Relaxed structures from a DFT study of one Co atom on free-standing monolayer 1H-WSe2 with two neighbouring empty Se columns

They can include metastable forms and reference structures, such as a clean host or a free molecule. Learned potentials proposed many of the starting structures, and made any amorphous part.

A slab (CoSe50W27, net moment 1 μB), relaxed in r2SCAN+rVV10:
78
Lattice="14.8463 8.5715 0 -14.8463 8.5715 0 0 0 17" pbc="T T F"
Se -2.444 4.218 6.838
Se -5.77 4.306 6.843
Se 9.144 7.173 6.846
Se 12.596 7.338 6.782
Se 4.139 9.969 6.841
Se 7.454 9.994 6.836
Se 10.824 10.049 6.831
Se 2.513 12.87 6.813
Se 0.758 4.144 6.867
Se 4.055 4.19 6.875
Se -10.874 7.127 6.882
Se -0.833 7.122 6.861
Se 2.456 7.084 6.854
Se 5.783 7.105 6.852
Se -7.47 7.162 6.861
Se -4.125 7.156 6.855
Se -12.724 9.767 6.915
Se -9.179 9.98 6.88
Se -5.775 10.029 6.866
Se 0.825 10.004 6.854
Se -2.447 10.05 6.859
Se -7.413 12.852 6.859
Se -4.021 12.943 6.879
Se 5.779 12.853 6.854
Se -0.705 13 6.873
W 13.974 8.631 8.388
W -2.324 2.312 8.496
W 0.52 2.271 8.542
W -7.425 5.244 8.514
W -4.112 5.229 8.508
W -0.841 5.185 8.519
W 2.422 5.168 8.525
W 5.752 5.193 8.511
W 9.119 5.272 8.509
W -9.154 8.075 8.53
W -5.788 8.107 8.517
W -2.471 8.119 8.515
W 0.823 8.079 8.512
W 4.122 8.059 8.506
W 7.459 8.09 8.502
W 10.842 8.157 8.479
W -10.886 10.852 8.534
W -7.46 10.947 8.518
W 2.497 10.942 8.502
W 5.793 10.932 8.506
W -4.093 11.004 8.519
W -0.79 11.017 8.515
W 9.105 10.968 8.498
W 4.117 13.792 8.528
W 1.003 13.905 8.521
W -2.343 13.973 8.521
W -12.595 7.823 8.599
Co 0.224 15.7 9.959
Se 2.191 1.264 10.199
Se -2.454 4.208 10.178
Se 0.75 4.178 10.202
Se 4.071 4.206 10.167
Se -5.764 4.295 10.17
Se -10.825 7.113 10.218
Se -4.122 7.148 10.172
Se -0.833 7.126 10.171
Se 2.462 7.099 10.173
Se 5.788 7.113 10.159
Se -7.456 7.154 10.178
Se 9.158 7.185 10.151
Se 12.614 7.408 10.188
Se -9.162 9.986 10.17
Se -5.775 10.028 10.17
Se -2.447 10.048 10.175
Se 0.834 10.002 10.164
Se 4.139 9.969 10.167
Se 7.46 9.992 10.165
Se 10.822 10.042 10.152
Se 2.5 12.84 10.197
Se 5.79 12.836 10.179
Se -7.409 12.862 10.165
Se -4.032 12.949 10.157
Se -0.713 12.995 10.187

A slab (CoSe50W27, net moment 1 μB), relaxed in r2SCAN+rVV10:
78
Lattice="14.8463 8.5715 0 -14.8463 8.5715 0 0 0 17" pbc="T T F"
Se -2.445 4.314 6.812
Se -4.144 7.173 6.84
Se -2.465 10.031 6.836
Se 0.844 9.995 6.843
Se -4.063 12.906 6.846
Se -0.733 12.923 6.832
Se 2.43 12.919 6.838
Se -2.193 15.813 6.783
Se 2.097 1.242 6.915
Se 0.734 4.164 6.882
Se 4.053 4.205 6.88
Se -5.771 4.285 6.854
Se 7.423 4.299 6.86
Se 2.467 7.094 6.861
Se 5.797 7.129 6.866
Se -10.879 7.157 6.866
Se -7.484 7.158 6.854
Se -0.826 7.151 6.853
Se 9.198 7.191 6.879
Se -9.191 9.99 6.875
Se -5.803 10.029 6.852
Se 4.134 9.994 6.855
Se 7.479 10 6.859
Se 10.904 10.034 6.873
Se 5.751 12.861 6.86
W -0.386 16.361 8.389
W 3.955 2.291 8.534
W -2.304 2.488 8.52
W -7.439 5.246 8.512
W -0.844 5.242 8.528
W 2.415 5.179 8.53
W 5.749 5.21 8.518
W -4.122 5.264 8.501
W -12.621 7.888 8.542
W -9.16 8.086 8.524
W -5.807 8.113 8.506
W -2.483 8.124 8.506
W 0.828 8.092 8.514
W 4.126 8.079 8.517
W 7.483 8.097 8.519
W 10.929 8.13 8.522
W 5.795 10.945 8.515
W -7.473 10.958 8.511
W -4.111 10.988 8.502
W -0.796 10.974 8.498
W 2.472 10.969 8.508
W 9.146 10.952 8.515
W -5.722 13.834 8.509
W 4.069 13.824 8.519
W -2.362 13.884 8.48
W 0.84 13.976 8.496
W 0.477 2.323 8.599
Co -1.14 0.917 9.96
Se 2.189 1.266 10.198
Se 0.747 4.212 10.216
Se 4.066 4.217 10.17
Se -5.768 4.294 10.163
Se -2.478 4.318 10.197
Se 7.433 4.297 10.165
Se -10.854 7.134 10.202
Se 2.466 7.11 10.178
Se 5.797 7.129 10.169
Se -7.468 7.156 10.173
Se -4.144 7.173 10.167
Se -0.835 7.169 10.179
Se 9.197 7.178 10.158
Se -9.169 9.995 10.166
Se -5.793 10.029 10.159
Se -2.464 10.038 10.165
Se 0.836 10.005 10.169
Se 4.128 10.001 10.171
Se 7.477 10.002 10.175
Se 10.896 10.03 10.187
Se -4.045 12.912 10.151
Se -0.74 12.924 10.152
Se 2.417 12.916 10.177
Se 5.755 12.86 10.17
Se -2.125 15.793 10.188
